Computed properties of Zn2PbSeS3 (Cm)

Zn2PbSeS3 was modelled from Zn2SnSe4 (I-42m; itself a constructed crystal) by replacing 75% of the Se by S in an ordered pattern, then replacing Sn by Pb.

Our DFT code relaxed the cell in HSE06, with our DFT code's soft PAW datasets, plane waves to 420 eV, Gaussian smearing of 0.02 eV. That geometry also served for G0W0@PBEsol (VASP). A copy was also relaxed with r2SCAN (our DFT code).

Computing times, on virtual CPUs of a shared AMD EPYC server
Method | k-points | One run
HSE06 (our DFT code) | 6×6×7 | 74 s on 6 CPUs
HSE06 (VASP) | 3×3×3 | not given
r2SCAN (our DFT code) | 6×6×7 | 2 min on 1 CPU
r2SCAN+SOC (our DFT code) | 6×6×7 | 2 min on 2 CPUs
SCAN+rVV10 (VASP) | 6×6×7 | not given
PBE0 (VASP) | 3×3×3 | not given
G0W0@PBEsol (VASP) | 3×3×4 | not given
evGW@r2SCAN (VASP) | 2×2×3 | not given
One run is the wall time to compute the 7-atom cell from scratch, at fixed geometry with those k-points, plus any analysis of its bands, orbitals and charges, which differs between methods. Semilocal runs correct the energies, forces and stresses of HSE06 (VASP) and PBE0 (VASP) for a coarse k-mesh, and a single run's time leaves them out.

The G0W0@PBEsol gap is rough, as its basis and k-mesh aren't fully converged. Spin-orbit coupling is left out of the properties listed below, though the crystal holds Pb. The formation energy's elemental references include the S8 molecule.

The crystal is monoclinic, Cm (No. 8), with a = 7.771 Å, b = 7.859 Å, c = 6.748 Å, β = 124.2°. Its sites are Zn 4b (0.001, 0.246, 0.505); S 4b (0.368, 0.237, 0.742), 2a (0.864, 0, 0.263); Se 2a (0.402, 0, 0.245); Pb 2a (0.996, 0, 0.998).

Method | Band gap (eV) | Formation energy (eV/atom) | Volume per atom (Å³) | Harmonic-mean electron mass (m_e)
HSE06 | 1.50 | −0.532 | 24.35 | n/a
G0W0@PBEsol | 1.33 | n/a | n/a | n/a
r2SCAN | 0.71 | −0.580 | 23.93 | 0.168

In HSE06 the gap is direct; the valence edge is mainly S p and Se p; the conduction edge is mainly S p and Pb s. evGW@r2SCAN tends to overestimate gaps. The self-consistent evGW@r2SCAN in the program VASP gives a band gap of 1.72 eV. Local-orbital PBEsol+D3 in the program SIESTA disagrees on the band gap, giving 0.00 eV. PBE0 typically makes a semiconductor's gap 0.5 eV too wide. The hybrid PBE0 in the program VASP disagrees on the band gap, giving 2.17 eV.

At 0 K, PBEsol in our DFT code finds no imaginary vibration at the zone centre.